Relaxed surfaces of Ru3Os2ZnSi4 (P4/mmm)

Miller indices refer to the conventional cell with roughly a = 2.9 Å, c = 14.8 Å. A slab's termination, or an adsorbate's site, needn't be the most stable one. Unless it was free, the lattice is the bulk crystal's, which may come from another functional.

A (001) slab with H added as an adsorbate (HOs8Ru12Si16Zn4), relaxed in RPBE with the first 28 atoms held:
41
Lattice="5.9138 0 0 0 5.9138 0 0 0 27.7903" pbc="T T F"
Zn 1.478 1.478 6.033
Zn 4.435 1.478 6.033
Zn 1.478 4.435 6.033
Zn 4.435 4.435 6.033
Os 0 0 7.682
Os 2.957 0 7.682
Os 0 2.957 7.682
Os 2.957 2.957 7.682
Si 1.478 1.478 9.011
Si 4.435 1.478 9.011
Si 1.478 4.435 9.011
Si 4.435 4.435 9.011
Ru 0 0 10.605
Ru 2.957 0 10.605
Ru 0 2.957 10.605
Ru 2.957 2.957 10.605
Si 1.478 1.478 12.021
Si 4.435 1.478 12.021
Si 1.478 4.435 12.021
Si 4.435 4.435 12.021
Ru 0 0 13.512
Ru 2.957 0 13.512
Ru 0 2.957 13.512
Ru 2.957 2.957 13.512
Si 1.478 1.478 15.003
Si 4.435 1.478 15.003
Si 1.478 4.435 15.003
Si 4.435 4.435 15.003
Ru 0 0.007 16.419
Ru 0 2.95 16.419
Ru 2.957 2.966 16.407
Ru 2.957 5.905 16.407
Si 1.433 1.478 18.01
Si 4.481 1.478 18.01
Si 1.529 4.435 18.019
Si 4.385 4.435 18.019
Os 2.957 0.039 19.265
Os 2.957 2.918 19.265
Os 0 3.01 19.309
Os 0 5.861 19.309
H 0 1.478 20.341

A (001) slab with H added as an adsorbate (HOs8Ru12Si16Zn4), relaxed in RPBE with the first 28 atoms held:
41
Lattice="5.9138 0 0 0 5.9138 0 0 0 27.7903" pbc="T T F"
Zn 1.478 1.478 6.033
Zn 4.435 1.478 6.033
Zn 1.478 4.435 6.033
Zn 4.435 4.435 6.033
Os 0 0 7.682
Os 2.957 0 7.682
Os 0 2.957 7.682
Os 2.957 2.957 7.682
Si 1.478 1.478 9.011
Si 4.435 1.478 9.011
Si 1.478 4.435 9.011
Si 4.435 4.435 9.011
Ru 0 0 10.605
Ru 2.957 0 10.605
Ru 0 2.957 10.605
Ru 2.957 2.957 10.605
Si 1.478 1.478 12.021
Si 4.435 1.478 12.021
Si 1.478 4.435 12.021
Si 4.435 4.435 12.021
Ru 0 0 13.512
Ru 2.957 0 13.512
Ru 0 2.957 13.512
Ru 2.957 2.957 13.512
Si 1.478 1.478 15.003
Si 4.435 1.478 15.003
Si 1.478 4.435 15.003
Si 4.435 4.435 15.003
Ru 0 0 16.399
Ru 2.957 0 16.415
Ru 0 2.957 16.415
Ru 2.957 2.957 16.404
Si 1.441 1.441 18.019
Si 4.472 1.441 18.019
Si 1.441 4.472 18.019
Si 4.472 4.472 18.019
Os 2.957 2.957 19.219
Os 2.957 0 19.274
Os 0 2.957 19.274
Os 0 0 19.402
H 0 0 21.06

A (001) slab with NH2 added as an adsorbate (H2NOs8Ru12Si16Zn4), relaxed in RPBE with the first 28 atoms held:
43
Lattice="5.9138 0 0 0 5.9138 0 0 0 27.7903" pbc="T T F"
Zn 1.478 1.478 6.033
Zn 4.435 1.478 6.033
Zn 1.478 4.435 6.033
Zn 4.435 4.435 6.033
Os 0 0 7.682
Os 2.957 0 7.682
Os 0 2.957 7.682
Os 2.957 2.957 7.682
Si 1.478 1.478 9.011
Si 4.435 1.478 9.011
Si 1.478 4.435 9.011
Si 4.435 4.435 9.011
Ru 0 0 10.605
Ru 2.957 0 10.605
Ru 0 2.957 10.605
Ru 2.957 2.957 10.605
Si 1.478 1.478 12.021
Si 4.435 1.478 12.021
Si 1.478 4.435 12.021
Si 4.435 4.435 12.021
Ru 0 0 13.512
Ru 2.957 0 13.512
Ru 0 2.957 13.512
Ru 2.957 2.957 13.512
Si 1.478 1.478 15.003
Si 4.435 1.478 15.003
Si 1.478 4.435 15.003
Si 4.435 4.435 15.003
Ru 0.084 0 16.444
Ru 2.87 2.956 16.4
Ru 5.829 2.958 16.404
Ru 3.053 5.913 16.45
Si 4.452 1.458 18.046
Si 1.483 1.55 17.987
Si 1.483 4.365 17.988
Si 4.454 4.458 18.046
Os 0.109 0.001 19.337
Os 2.841 0.001 19.334
Os 0.012 2.957 19.275
Os 2.996 2.958 19.258
N 4.431 0.001 20.787
H 4.427 0.84 21.369
H 4.428 5.076 21.369

A (001) slab with NH2 added as an adsorbate (H2NOs8Ru12Si16Zn4), relaxed in RPBE with the first 28 atoms held:
43
Lattice="5.9138 0 0 0 5.9138 0 0 0 27.7903" pbc="T T F"
Zn 1.478 1.478 6.033
Zn 4.435 1.478 6.033
Zn 1.478 4.435 6.033
Zn 4.435 4.435 6.033
Os 0 0 7.682
Os 2.957 0 7.682
Os 0 2.957 7.682
Os 2.957 2.957 7.682
Si 1.478 1.478 9.011
Si 4.435 1.478 9.011
Si 1.478 4.435 9.011
Si 4.435 4.435 9.011
Ru 0 0 10.605
Ru 2.957 0 10.605
Ru 0 2.957 10.605
Ru 2.957 2.957 10.605
Si 1.478 1.478 12.021
Si 4.435 1.478 12.021
Si 1.478 4.435 12.021
Si 4.435 4.435 12.021
Ru 0 0 13.512
Ru 2.957 0 13.512
Ru 0 2.957 13.512
Ru 2.957 2.957 13.512
Si 1.478 1.478 15.003
Si 4.435 1.478 15.003
Si 1.478 4.435 15.003
Si 4.435 4.435 15.003
Ru 0.017 0.016 16.402
Ru 2.94 0.016 16.402
Ru 0.012 2.937 16.381
Ru 2.945 2.937 16.381
Si 1.478 1.449 17.866
Si 4.435 1.469 18.028
Si 1.478 4.558 17.955
Os 0.031 3.016 19.149
Os 2.926 3.016 19.149
Os 0.004 0.032 19.395
Os 2.953 0.032 19.395
Si 4.435 4.387 20.403
N 1.478 0.483 20.802
H 1.478 1.477 21.053
H 1.478 5.804 21.635
